Relaxed point defects in Ta2N3 (Pnma)

Each is one defect in a periodic cell, named by the atoms that it adds and removes. Nearby atoms may have rearranged, and its site needn't be the most stable one. Unless it was free, the lattice is the bulk crystal's, which may come from another functional.

C in place of one N atom (CN47Ta32), relaxed in r2SCAN:
80
Lattice="0 5.9621 8.1478 0 5.9621 -8.1478 -8.1898 -5.9621 0" pbc="T T T"
N -1 5.219 -7.755
Ta -8.019 0.702 -6.635
N -5.889 0.766 -6.522
N -1.793 3.746 -5.683
Ta -3.916 3.688 -5.592
N -7.81 -0.734 -5.083
N -7.821 2.227 -5.116
N -5.085 2.236 -4.463
Ta -1.604 2.24 -4.146
Ta -6.612 3.722 -4.086
Ta -1.567 5.222 -4.068
Ta -6.596 0.75 -4.023
N -3.093 0.734 -3.676
N -3.106 3.759 -3.672
N -3.091 6.701 -3.673
N -0.382 3.72 -3.07
N -0.369 6.717 -3.034
N -6.403 -0.771 -2.487
Ta -4.262 -0.711 -2.532
Ta -4.25 2.205 -2.539
N -6.383 2.26 -2.468
N -6.406 5.195 -2.491
Ta -4.276 5.262 -2.543
N -2.284 2.24 -1.624
N -2.274 5.241 -1.631
N -2.301 8.176 -1.599
Ta -0.169 2.275 -1.523
Ta -0.152 5.183 -1.518
Ta -0.162 8.24 -1.523
N -4.465 -2.239 -1.033
C -4.494 0.738 -1.024
N -4.471 3.745 -1.036
N -4.487 6.697 -1
N -7.182 -2.24 -0.392
N -7.214 0.753 -0.405
N -7.18 3.717 -0.399
Ta -2.484 3.731 -0.087
Ta -2.483 9.689 -0.077
Ta -5.664 -3.718 0.014
Ta -2.533 0.742 -0.002
Ta -5.649 2.227 0.003
Ta -2.523 6.705 0.001
Ta -5.683 -0.732 0.073
Ta -5.709 5.216 0.122
N -0.979 2.237 0.404
N -0.992 5.228 0.398
N -0.974 8.191 0.408
N -3.699 2.252 1.023
N -3.712 5.213 1.041
N -3.704 8.208 1.014
N -3.717 -0.755 1.051
Ta -8.03 -2.206 1.517
Ta -8.015 0.715 1.526
Ta -8.024 3.772 1.513
N -5.9 0.766 1.627
N -5.921 -2.266 1.659
N -5.912 3.732 1.668
N -1.813 0.725 2.446
N -1.812 6.695 2.444
N -1.787 3.749 2.47
Ta -3.925 0.785 2.562
Ta -3.912 3.693 2.553
Ta -3.923 6.743 2.563
N -7.819 2.236 3.035
N -7.807 -0.736 3.06
N -5.068 -0.75 3.666
N -5.087 2.244 3.679
N -5.068 5.222 3.678
Ta -1.604 2.236 3.993
Ta -6.578 0.747 4.142
Ta -6.612 3.727 4.062
Ta -1.568 5.217 4.086
N -3.106 3.716 4.476
N -0.383 3.715 5.079
N -0.368 6.719 5.108
Ta -4.258 2.193 5.596
N -6.37 2.262 5.697
N -2.253 5.213 6.497
Ta -0.151 5.188 6.63
N -7.199 0.761 7.735
